Relaxed crystal structures

TlTb5Te4 (I4/m), relaxed in r2SCAN+rVV10:
{"group": "I4/m", "cell": {"a": 9.748, "c": 6.144}, "sites": [["Tl", "2a", 0, 0, 0], ["Tb", "2b", 0, 0, 0.5], ["Tb", "8h", 0.0983, 0.2909, 0], ["Te", "8h", 0.1977, 0.596, 0]]}

TlTb5Te4 (I4/m), relaxed in r2SCAN:
{"group": "I4/m", "cell": {"a": 9.802, "c": 6.174}, "sites": [["Tl", "2a", 0, 0, 0], ["Tb", "2b", 0, 0, 0.5], ["Tb", "8h", 0.098, 0.2902, 0], ["Te", "8h", 0.1977, 0.596, 0]]}
